Relaxed structures: Fm-3m LiCl(100) on F-43m GaP(100)

9 cells of LiCl(100) on 8 of GaP(100), with [01-1] along [001]; the film is strained by +0.8% and +0.8% in the plane and −0.3% along its normal. The learned potential PET-MAD placed the film on the substrate, for up to three pairs of terminations. DFT then relaxed up to 6 Å on each side of the interface, with the rest of the substrate held and the rest of the film rigid, and the same atoms of each slab alone.

The interface (72 Cl, 56 Ga, 72 Li and 56 P atoms), relaxed in r2SCAN+rVV10:
256
Lattice="7.6854 7.6854 0 -7.6854 7.6854 0 0 0 51.2" pbc="T T F"
Ga 1.922 1.923 6.753
Ga -1.921 5.766 6.753
Ga 5.764 5.766 6.753
Ga 1.922 9.608 6.753
P -1.916 3.591 6.884
P 1.925 4.096 6.884
P -5.759 7.434 6.884
P 1.927 7.434 6.884
P -1.918 7.939 6.884
P 5.767 7.939 6.884
P -1.916 11.277 6.884
P 1.925 11.782 6.884
Ga -3.838 3.842 8.331
Ga 0.003 3.841 8.332
Ga -7.681 7.685 8.331
Ga -3.84 7.684 8.332
Ga 0.005 7.685 8.331
Ga 3.846 7.684 8.332
Ga -3.838 11.527 8.331
Ga 0.003 11.527 8.332
P 0.007 1.92 9.716
P -3.836 5.762 9.716
P -0.002 5.763 9.714
P 3.849 5.762 9.716
P -3.845 9.605 9.714
P 0.007 9.605 9.716
P 3.841 9.605 9.714
P -0.002 13.448 9.714
Ga -1.92 1.922 11.063
Ga -5.763 5.765 11.063
Ga -1.917 5.763 11.07
Ga 1.923 5.765 11.063
Ga -5.759 9.606 11.07
Ga -1.92 9.607 11.063
Ga 1.926 9.606 11.07
Ga -1.917 13.449 11.07
P -1.921 3.843 12.424
P 1.921 3.843 12.424
P -5.764 7.685 12.424
P -1.921 7.685 12.424
P 1.921 7.685 12.424
P 5.764 7.685 12.424
P -1.921 11.528 12.424
P 1.921 11.528 12.424
Ga 0 0 13.782
Ga -3.843 3.843 13.782
Ga 0 3.843 13.782
Ga 3.843 3.843 13.782
Ga -3.843 7.685 13.782
Ga 0 7.685 13.782
Ga 3.843 7.685 13.782
Ga 0 11.528 13.782
P 0 1.921 15.141
P -3.843 5.764 15.141
P 0 5.764 15.141
P 3.843 5.764 15.141
P -3.843 9.607 15.141
P 0 9.607 15.141
P 3.843 9.607 15.141
P 0 13.45 15.141
Ga -1.921 1.921 16.499
Ga 1.921 1.921 16.499
Ga -5.764 5.764 16.499
Ga -1.921 5.764 16.499
Ga 1.921 5.764 16.499
Ga 5.764 5.764 16.499
Ga -1.921 9.607 16.499
Ga 1.921 9.607 16.499
P -1.921 3.843 17.858
P 1.921 3.843 17.858
P -5.764 7.685 17.858
P -1.921 7.685 17.858
P 1.921 7.685 17.858
P 5.764 7.685 17.858
P -1.921 11.528 17.858
P 1.921 11.528 17.858
Ga 0.002 0.014 19.222
Ga -3.843 3.842 19.197
Ga 0.008 3.843 19.225
Ga -3.846 7.719 19.213
Ga 0.002 7.671 19.222
Ga 3.84 7.652 19.213
Ga -0.002 11.528 19.21
Ga 3.841 3.843 19.25
P -3.833 5.781 20.523
P 3.852 9.589 20.523
P 0.025 1.931 20.6
P 0.025 5.755 20.6
P 3.824 5.764 20.636
P -3.862 9.607 20.636
P -0.006 9.605 20.565
P -0.006 13.451 20.564
Ga -5.739 5.798 21.882
Ga -1.931 5.768 21.902
Ga 1.946 9.572 21.883
Ga 5.754 9.603 21.903
Ga 5.772 5.791 21.971
Ga -1.914 9.581 21.97
Ga 1.907 1.916 22.055
Ga 1.908 5.77 22.056
P -2.244 3.843 23.284
P 2.18 11.528 23.262
P -5.974 7.61 23.43
P -1.639 7.65 23.379
P 6.046 7.721 23.379
P 1.712 7.761 23.43
P -2.159 11.528 23.424
P 2.064 3.843 23.529
Ga 0.013 11.528 23.556
Ga -3.797 7.488 23.822
Ga 3.889 7.886 23.828
Ga -0.128 3.843 23.95
Li 3.718 11.527 25.443
Cl -3.552 6.346 26.279
Cl 4.128 9.028 26.271
Cl -0.593 3.84 26.415
Li 1.87 3.839 26.63
Li -0.792 1.155 26.654
Li -6.075 6.432 26.705
Cl 1.734 6.396 26.732
Li -0.794 6.527 26.656
Li 1.61 8.934 26.703
Cl -5.954 8.968 26.733
Cl -0.925 8.973 26.719
Cl 1.523 11.529 26.735
Cl -0.93 14.079 26.719
Cl -3.415 11.523 26.83
Li 4.248 6.293 26.885
Li -3.434 9.058 26.884
Li -0.95 11.528 26.862
Cl -0.925 1.32 29.141
Cl -0.923 6.361 29.142
Cl -3.428 3.841 29.215
Cl 1.669 3.84 29.248
Li -3.469 6.312 29.247
Cl -5.998 6.408 29.21
Li 1.677 6.381 29.186
Li -6.01 8.987 29.186
Li -0.875 8.971 29.202
Cl 1.689 8.959 29.209
Li 4.217 9.057 29.248
Li 1.726 11.527 29.173
Li -0.878 14.082 29.202
Li -0.913 3.841 29.265
Cl 4.247 6.463 29.258
Cl -3.438 8.902 29.258
Li -3.463 11.523 29.264
Cl -0.899 11.526 29.291
Li -0.885 1.279 31.747
Li -3.447 3.84 31.747
Cl -0.885 3.84 31.747
Li 1.676 3.84 31.747
Li -6.009 6.402 31.747
Cl -3.447 6.402 31.747
Li -0.885 6.402 31.747
Cl 1.676 6.402 31.747
Li 4.238 6.402 31.747
Cl -6.009 8.964 31.747
Li -3.447 8.964 31.747
Cl -0.885 8.964 31.747
Li 1.676 8.964 31.747
Cl 4.238 8.964 31.747
Cl -3.447 11.526 31.747
Li -0.885 11.526 31.747
Cl 1.676 11.526 31.747
Cl -0.885 14.088 31.747
Cl -0.885 1.279 34.28
Cl -3.447 3.84 34.28
Li -0.885 3.84 34.28
Cl 1.676 3.84 34.28
Cl -6.009 6.402 34.28
Li -3.447 6.402 34.28
Cl -0.885 6.402 34.28
Li 1.676 6.402 34.28
Cl 4.238 6.402 34.28
Li -6.009 8.964 34.28
Cl -3.447 8.964 34.28
Li -0.885 8.964 34.28
Cl 1.676 8.964 34.28
Li 4.238 8.964 34.28
Li -3.447 11.526 34.28
Cl -0.885 11.526 34.28
Li 1.676 11.526 34.28
Li -0.885 14.088 34.28
Li -0.885 1.279 36.813
Li -3.447 3.84 36.813
Cl -0.885 3.84 36.813
Li 1.676 3.84 36.813
Li -6.009 6.402 36.813
Cl -3.447 6.402 36.813
Li -0.885 6.402 36.813
Cl 1.676 6.402 36.813
Li 4.238 6.402 36.813
Cl -6.009 8.964 36.813
Li -3.447 8.964 36.813
Cl -0.885 8.964 36.813
Li 1.676 8.964 36.813
Cl 4.238 8.964 36.813
Cl -3.447 11.526 36.813
Li -0.885 11.526 36.813
Cl 1.676 11.526 36.813
Cl -0.885 14.088 36.813
Cl -0.885 1.279 39.346
Cl -3.447 3.84 39.346
Li -0.885 3.84 39.346
Cl 1.676 3.84 39.346
Cl -6.009 6.402 39.346
Li -3.447 6.402 39.346
Cl -0.885 6.402 39.346
Li 1.676 6.402 39.346
Cl 4.238 6.402 39.346
Li -6.009 8.964 39.346
Cl -3.447 8.964 39.346
Li -0.885 8.964 39.346
Cl 1.676 8.964 39.346
Li 4.238 8.964 39.346
Li -3.447 11.526 39.346
Cl -0.885 11.526 39.346
Li 1.676 11.526 39.346
Li -0.885 14.088 39.346
Li -0.875 1.285 41.917
Li -3.437 3.847 41.917
Cl -0.886 3.839 41.851
Li 1.687 3.847 41.917
Li -5.999 6.409 41.917
Cl -3.448 6.401 41.851
Li -0.875 6.409 41.917
Cl 1.676 6.401 41.851
Li 4.248 6.409 41.917
Cl -6.01 8.962 41.851
Li -3.437 8.971 41.917
Cl -0.886 8.962 41.851
Li 1.687 8.971 41.917
Cl 4.238 8.962 41.851
Cl -3.448 11.524 41.851
Li -0.875 11.533 41.917
Cl 1.676 11.524 41.851
Cl -0.886 14.086 41.851
Li -0.882 3.845 44.271
Li -3.444 6.407 44.271
Li 1.679 6.407 44.271
Li -6.006 8.969 44.271
Li -0.882 8.969 44.271
Li 4.241 8.969 44.271
Li -3.444 11.53 44.271
Li 1.68 11.53 44.271
Li -0.882 14.092 44.271
Cl -0.883 1.278 44.445
Cl -3.444 3.84 44.445
Cl 1.679 3.84 44.445
Cl -6.006 6.402 44.445
Cl -0.883 6.402 44.445
Cl 4.241 6.402 44.445
Cl -3.444 8.964 44.445
Cl 1.679 8.964 44.445
Cl -0.883 11.525 44.445

The strained slab of Fm-3m LiCl(100) alone (72 Cl and 72 Li atoms), relaxed in r2SCAN+rVV10:
144
Lattice="7.6854 7.6854 0 -7.6854 7.6854 0 0 0 32" pbc="T T F"
Cl -0.889 3.844 7.103
Cl -3.454 6.403 7.105
Cl 1.674 6.407 7.103
Cl -6.016 8.964 7.104
Cl -0.893 8.961 7.105
Cl 4.239 8.964 7.104
Cl -3.453 11.526 7.103
Cl 1.673 11.52 7.105
Cl -0.888 14.085 7.104
Li -0.9 1.287 7.29
Li -3.466 3.847 7.288
Li 1.669 3.833 7.288
Li -6.013 6.42 7.289
Li -0.889 6.401 7.287
Li 4.238 6.408 7.287
Li 1.675 8.947 7.285
Li -3.438 8.973 7.286
Li -0.88 11.531 7.288
Li -0.891 3.843 9.619
Li -3.453 6.403 9.619
Li 1.673 6.407 9.623
Li -6.015 8.966 9.62
Li -0.891 8.966 9.621
Li 4.23 8.967 9.625
Li -3.455 11.524 9.616
Li 1.667 11.531 9.616
Li -0.894 14.088 9.619
Cl -0.89 1.28 9.695
Cl -3.451 3.841 9.695
Cl 1.674 3.843 9.694
Cl -6.015 6.401 9.694
Cl -0.889 6.404 9.694
Cl 4.237 6.403 9.694
Cl -3.453 8.965 9.695
Cl 1.673 8.964 9.695
Cl -0.888 11.526 9.695
Li -0.89 1.28 12.199
Li -3.452 3.842 12.199
Cl -0.89 3.842 12.199
Li 1.672 3.842 12.199
Li -6.013 6.404 12.199
Cl -3.452 6.404 12.199
Li -0.89 6.404 12.199
Cl 1.672 6.404 12.199
Li 4.234 6.404 12.199
Cl -6.013 8.965 12.199
Li -3.452 8.965 12.199
Cl -0.89 8.965 12.199
Li 1.672 8.965 12.199
Cl 4.234 8.965 12.199
Cl -3.452 11.527 12.199
Li -0.89 11.527 12.199
Cl 1.672 11.527 12.199
Cl -0.89 14.089 12.199
Cl -0.89 1.28 14.732
Cl -3.452 3.842 14.732
Li -0.89 3.842 14.732
Cl 1.672 3.842 14.732
Cl -6.013 6.404 14.732
Li -3.452 6.404 14.732
Cl -0.89 6.404 14.732
Li 1.672 6.404 14.732
Cl 4.234 6.404 14.732
Li -6.013 8.965 14.732
Cl -3.452 8.965 14.732
Li -0.89 8.965 14.732
Cl 1.672 8.965 14.732
Li 4.234 8.965 14.732
Li -3.452 11.527 14.732
Cl -0.89 11.527 14.732
Li 1.672 11.527 14.732
Li -0.89 14.089 14.732
Li -0.89 1.28 17.266
Li -3.452 3.842 17.266
Cl -0.89 3.842 17.266
Li 1.672 3.842 17.266
Li -6.013 6.404 17.266
Cl -3.452 6.404 17.266
Li -0.89 6.404 17.266
Cl 1.672 6.404 17.266
Li 4.234 6.404 17.266
Cl -6.013 8.965 17.266
Li -3.452 8.965 17.266
Cl -0.89 8.965 17.266
Li 1.672 8.965 17.266
Cl 4.234 8.965 17.266
Cl -3.452 11.527 17.266
Li -0.89 11.527 17.266
Cl 1.672 11.527 17.266
Cl -0.89 14.089 17.266
Cl -0.89 1.28 19.799
Cl -3.452 3.842 19.799
Li -0.89 3.842 19.799
Cl 1.672 3.842 19.799
Cl -6.013 6.404 19.799
Li -3.452 6.404 19.799
Cl -0.89 6.404 19.799
Li 1.672 6.404 19.799
Cl 4.234 6.404 19.799
Li -6.013 8.965 19.799
Cl -3.452 8.965 19.799
Li -0.89 8.965 19.799
Cl 1.672 8.965 19.799
Li 4.234 8.965 19.799
Li -3.452 11.527 19.799
Cl -0.89 11.527 19.799
Li 1.672 11.527 19.799
Li -0.89 14.089 19.799
Cl -0.89 3.84 22.304
Cl -3.452 6.402 22.304
Cl 1.671 6.402 22.304
Cl -6.014 8.964 22.304
Cl -0.89 8.964 22.304
Cl 4.233 8.964 22.304
Cl -3.452 11.526 22.304
Cl 1.672 11.526 22.304
Cl -0.89 14.087 22.304
Li -0.879 1.287 22.369
Li -3.441 3.848 22.369
Li 1.682 3.848 22.369
Li -6.003 6.41 22.369
Li -0.879 6.41 22.369
Li 4.244 6.41 22.369
Li -3.441 8.972 22.369
Li 1.682 8.972 22.369
Li -0.879 11.534 22.369
Li -0.887 3.846 24.724
Li -3.448 6.408 24.724
Li 1.675 6.408 24.724
Li -6.01 8.97 24.724
Li -0.887 8.97 24.724
Li 4.237 8.97 24.724
Li -3.448 11.532 24.724
Li 1.675 11.532 24.724
Li -0.887 14.094 24.724
Cl -0.887 1.28 24.897
Cl -3.449 3.841 24.897
Cl 1.675 3.841 24.897
Cl -6.011 6.403 24.897
Cl -0.887 6.403 24.897
Cl 4.237 6.403 24.897
Cl -3.449 8.965 24.897
Cl 1.675 8.965 24.897
Cl -0.887 11.527 24.897

The interface (72 Cl, 56 Ga, 72 Li and 56 P atoms), relaxed in r2SCAN+rVV10:
256
Lattice="7.6854 7.6854 0 -7.6854 7.6854 0 0 0 53.76" pbc="T T F"
P -1.919 3.831 6.675
P -5.761 7.674 6.675
P 1.924 7.674 6.675
P -1.919 11.517 6.675
Ga -3.376 3.841 8.368
Ga -0.467 3.842 8.372
Ga -7.219 7.684 8.368
Ga -4.31 7.685 8.372
Ga 0.466 7.684 8.368
Ga 3.375 7.685 8.372
Ga -3.376 11.527 8.368
Ga -0.467 11.527 8.372
P 0.002 1.92 9.65
P -3.841 5.763 9.65
P 0 5.765 9.65
P 3.845 5.763 9.65
P -3.843 9.608 9.65
P 0.002 9.605 9.65
P 3.843 9.608 9.65
P 0 13.45 9.65
Ga 1.923 1.947 11.03
Ga 1.922 5.737 11.028
Ga -1.92 5.79 11.03
Ga 5.765 5.79 11.03
Ga -1.92 9.58 11.028
Ga 1.923 9.632 11.03
Ga 5.765 9.58 11.028
Ga 1.922 13.422 11.028
P -1.922 3.842 12.372
P 1.921 3.842 12.399
P -5.765 7.684 12.372
P -1.922 7.685 12.399
P 1.92 7.684 12.372
P 5.763 7.685 12.399
P -1.922 11.527 12.372
P 1.921 11.527 12.399
Ga 0 0 13.738
Ga -3.843 3.843 13.738
Ga 0 3.843 13.738
Ga 3.843 3.843 13.738
Ga -3.843 7.685 13.738
Ga 0 7.685 13.738
Ga 3.843 7.685 13.738
Ga 0 11.528 13.738
P 0 1.921 15.097
P -3.843 5.764 15.097
P 0 5.764 15.097
P 3.843 5.764 15.097
P -3.843 9.607 15.097
P 0 9.607 15.097
P 3.843 9.607 15.097
P 0 13.45 15.097
Ga -1.921 1.921 16.455
Ga 1.921 1.921 16.455
Ga -5.764 5.764 16.455
Ga -1.921 5.764 16.455
Ga 1.921 5.764 16.455
Ga 5.764 5.764 16.455
Ga -1.921 9.607 16.455
Ga 1.921 9.607 16.455
P -1.921 3.843 17.814
P 1.921 3.843 17.814
P -5.764 7.685 17.814
P -1.921 7.685 17.814
P 1.921 7.685 17.814
P 5.764 7.685 17.814
P -1.921 11.528 17.814
P 1.921 11.528 17.814
Ga 0 0 19.173
Ga -3.843 3.843 19.173
Ga 0 3.843 19.173
Ga 3.843 3.843 19.173
Ga -3.843 7.685 19.173
Ga 0 7.685 19.173
Ga 3.843 7.685 19.173
Ga 0 11.528 19.173
P -0.027 1.922 20.543
P -3.865 5.762 20.546
P 0.016 5.764 20.523
P 3.821 5.766 20.541
P -3.822 9.606 20.524
P -0.024 9.607 20.545
P 3.864 9.607 20.523
P 0.026 13.45 20.523
Ga -5.752 9.604 21.84
Ga 1.937 9.611 21.845
Ga -1.903 13.454 21.839
Ga -1.908 5.759 21.853
Ga 1.895 5.77 21.937
Ga -1.947 9.604 21.947
Ga 5.737 9.612 21.948
Ga 1.899 13.445 21.949
P 1.964 3.793 23.256
P -1.877 3.897 23.291
P -1.887 7.627 23.279
P 5.807 7.631 23.271
P -5.727 7.739 23.27
P 1.958 7.745 23.269
P 1.968 11.467 23.282
P -1.873 11.588 23.263
Ga 3.891 4.308 24.526
Ga 3.886 7.213 24.538
Ga 0.045 0.469 24.559
Ga 0.066 3.369 24.557
Ga -3.796 4.297 24.584
Ga -3.808 7.245 24.571
Ga 0.043 8.139 24.557
Ga 0.044 11.083 24.563
P -4.441 5.774 26.125
P 3.29 5.755 26.105
P -0.597 9.61 26.102
P -0.436 1.922 26.173
Cl 1.175 3.644 29.246
Cl -1.372 6.189 29.198
Cl -3.959 8.763 29.175
Cl 3.735 11.284 29.227
Cl 1.15 13.871 29.227
Li -3.935 6.183 29.301
Cl 1.193 8.735 29.276
Cl 6.275 8.727 29.32
Cl -1.397 11.326 29.251
Li -1.393 3.628 29.407
Li 1.173 6.188 29.429
Cl 3.738 6.198 29.371
Li -6.516 8.759 29.355
Li -1.389 8.751 29.371
Li -3.951 11.307 29.421
Li 1.169 11.304 29.398
Li -1.39 13.868 29.45
Li 3.732 8.751 29.464
Cl -1.391 3.633 31.832
Li 1.172 3.623 31.784
Cl -3.948 6.189 31.793
Li -1.395 6.19 31.772
Li 3.733 6.186 31.838
Cl -6.504 8.749 31.819
Li -3.955 8.74 31.763
Cl -1.397 8.747 31.817
Li 1.17 8.747 31.794
Li 6.302 8.745 31.813
Cl -3.952 11.295 31.844
Li -1.389 11.309 31.792
Cl 1.174 11.313 31.83
Li 3.732 11.319 31.782
Li 1.181 13.877 31.77
Cl 1.159 6.184 31.854
Cl 3.732 8.76 31.871
Cl -1.379 13.864 31.865
Li -1.39 3.625 34.356
Cl 1.172 3.625 34.356
Li -3.951 6.187 34.356
Cl -1.39 6.187 34.356
Li 1.172 6.187 34.356
Cl 3.734 6.187 34.356
Li -6.513 8.748 34.356
Cl -3.951 8.748 34.356
Li -1.39 8.748 34.356
Cl 1.172 8.748 34.356
Li 3.734 8.748 34.356
Cl 6.296 8.748 34.356
Li -3.952 11.31 34.356
Cl -1.39 11.31 34.356
Li 1.172 11.31 34.356
Cl 3.734 11.31 34.356
Li -1.39 13.872 34.356
Cl 1.172 13.872 34.356
Cl -1.39 3.625 36.889
Li 1.172 3.625 36.889
Cl -3.951 6.187 36.889
Li -1.39 6.187 36.889
Cl 1.172 6.187 36.889
Li 3.734 6.187 36.889
Cl -6.513 8.748 36.889
Li -3.951 8.748 36.889
Cl -1.39 8.748 36.889
Li 1.172 8.748 36.889
Cl 3.734 8.748 36.889
Li 6.296 8.748 36.889
Cl -3.952 11.31 36.889
Li -1.39 11.31 36.889
Cl 1.172 11.31 36.889
Li 3.734 11.31 36.889
Cl -1.39 13.872 36.889
Li 1.172 13.872 36.889
Li -1.39 3.625 39.422
Cl 1.172 3.625 39.422
Li -3.951 6.187 39.422
Cl -1.39 6.187 39.422
Li 1.172 6.187 39.422
Cl 3.734 6.187 39.422
Li -6.513 8.748 39.422
Cl -3.951 8.748 39.422
Li -1.39 8.748 39.422
Cl 1.172 8.748 39.422
Li 3.734 8.748 39.422
Cl 6.296 8.748 39.422
Li -3.952 11.31 39.422
Cl -1.39 11.31 39.422
Li 1.172 11.31 39.422
Cl 3.734 11.31 39.422
Li -1.39 13.872 39.422
Cl 1.172 13.872 39.422
Cl -1.39 3.625 41.955
Li 1.172 3.625 41.955
Cl -3.951 6.187 41.955
Li -1.39 6.187 41.955
Cl 1.172 6.187 41.955
Li 3.734 6.187 41.955
Cl -6.513 8.748 41.955
Li -3.951 8.748 41.955
Cl -1.39 8.748 41.955
Li 1.172 8.748 41.955
Cl 3.734 8.748 41.955
Li 6.296 8.748 41.955
Cl -3.952 11.31 41.955
Li -1.39 11.31 41.955
Cl 1.172 11.31 41.955
Li 3.734 11.31 41.955
Cl -1.39 13.872 41.955
Li 1.172 13.872 41.955
Li -1.379 3.632 44.525
Cl 1.172 3.623 44.46
Li -3.941 6.193 44.525
Cl -1.39 6.185 44.46
Li 1.182 6.193 44.525
Cl 3.733 6.185 44.46
Cl -3.952 8.747 44.46
Cl 1.172 8.747 44.46
Cl 6.295 8.747 44.46
Li -6.503 8.755 44.525
Li -1.379 8.755 44.525
Li 3.744 8.755 44.525
Li -3.941 11.317 44.525
Cl -1.39 11.309 44.46
Li 1.182 11.317 44.525
Cl 3.733 11.309 44.46
Li -1.379 13.879 44.525
Cl 1.172 13.87 44.46
Li 1.175 3.629 46.88
Li -1.387 6.191 46.88
Li 3.737 6.191 46.88
Li -3.948 8.753 46.88
Li 1.175 8.753 46.88
Li 6.299 8.753 46.88
Li -1.387 11.315 46.88
Li 3.737 11.315 46.88
Li 1.175 13.877 46.88
Cl -1.387 3.624 47.054
Cl -3.949 6.186 47.054
Cl 1.175 6.186 47.054
Cl -6.51 8.748 47.054
Cl -1.387 8.748 47.054
Cl 3.737 8.748 47.054
Cl -3.949 11.31 47.054
Cl 1.175 11.31 47.054
Cl -1.387 13.872 47.054
